Relaxed surfaces of GaAl2InO6 (C2/m)

Miller indices refer to the conventional cell with roughly a = 12.3 Å, b = 3.1 Å, c = 11.7 Å, beta = 103.4°. A slab's termination, or an adsorbate's site, needn't be the most stable one. Unless it was free, the lattice is the bulk crystal's, which may come from another functional.

A (100) slab (8 Al, 4 Ga, 4 In and 24 O atoms), relaxed in r2SCAN+rVV10:
40
Lattice="3.0456 0 0 0 11.8464 0 0 0 24.5685" pbc="T T F"
O 0 6.01 7.077
O 0 2.597 7.338
O 0 8.905 7.33
In 1.523 7.44 7.495
O 0 0.204 7.575
Al 1.523 1.418 7.718
Ga 0 4.361 7.938
Al 0 10.406 8.298
O 1.523 4.421 8.991
O 1.523 10.358 9.233
O 1.523 1.56 9.535
O 1.523 7.35 9.596
Al 0 1.415 10.453
Ga 0 7.443 10.625
In 1.523 4.408 11.098
Al 1.523 10.492 11.112
O 0 11.664 11.138
O 0 9.193 11.266
O 0 2.874 11.476
O 0 5.802 11.47
O 1.523 7.53 13.099
O 1.523 10.458 13.093
O 1.523 4.139 13.303
O 1.523 1.669 13.431
Al 0 2.84 13.457
In 0 8.924 13.471
Ga 1.523 5.889 13.944
Al 1.523 0.07 14.116
O 0 5.982 14.973
O 0 11.772 15.034
O 0 2.975 15.336
O 0 8.911 15.577
Al 1.523 2.926 16.27
Ga 1.523 8.971 16.63
Al 0 0.068 16.85
O 1.523 1.282 16.994
In 0 5.892 17.073
O 1.523 4.427 17.239
O 1.523 10.736 17.231
O 1.523 7.323 17.491

A (100) slab (12 Al, 6 Ga, 6 In and 36 O atoms), relaxed in r2SCAN+rVV10 with the first 26 atoms held:
60
Lattice="3.0456 0 0 0 11.8464 0 0 0 30.4325" pbc="T T F"
O 0 9.228 11.311
O 0 2.83 11.435
O 0 5.774 11.535
O 1.523 7.559 13.034
O 1.523 10.503 13.133
O 1.523 4.104 13.257
Al 0 2.807 13.423
O 1.523 1.654 13.472
In 0 8.969 13.49
Ga 1.523 5.883 13.813
Al 1.523 0.078 14.227
O 0 5.953 14.869
O 0 11.786 15.132
O 0 3.032 15.3
O 0 8.865 15.563
Al 1.523 2.894 16.206
Ga 1.523 8.935 16.62
In 0 5.849 16.943
Al 0 0.164 17.01
O 1.523 1.318 16.961
O 1.523 10.713 17.175
O 1.523 4.315 17.299
O 1.523 7.259 17.399
O 0 9.044 18.898
O 0 0.142 18.997
O 0 5.59 19.121
O 0 5.995 7.114
O 0 2.571 7.306
O 0 8.872 7.385
O 0 0.172 7.554
In 1.523 7.414 7.574
Al 1.523 1.385 7.683
Ga 0 4.328 7.926
Al 0 10.389 8.323
O 1.523 4.39 8.982
O 1.523 10.356 9.255
O 1.523 1.537 9.492
O 1.523 7.328 9.684
Al 0 1.392 10.405
Ga 0 7.449 10.723
In 1.523 4.378 11.076
Al 1.523 10.514 11.142
O 0 11.671 11.135
O 0 3.147 19.297
Al 1.523 4.304 19.29
In 1.523 10.44 19.357
Ga 0 7.368 19.709
Al 0 1.58 20.028
O 1.523 7.49 20.749
O 1.523 1.435 20.94
O 1.523 4.462 21.177
O 1.523 10.428 21.45
Al 0 4.428 22.11
Ga 0 10.49 22.507
Al 1.523 1.586 22.75
O 0 2.799 22.879
In 1.523 7.404 22.858
O 0 5.946 23.047
O 0 0.401 23.126
O 0 8.823 23.318
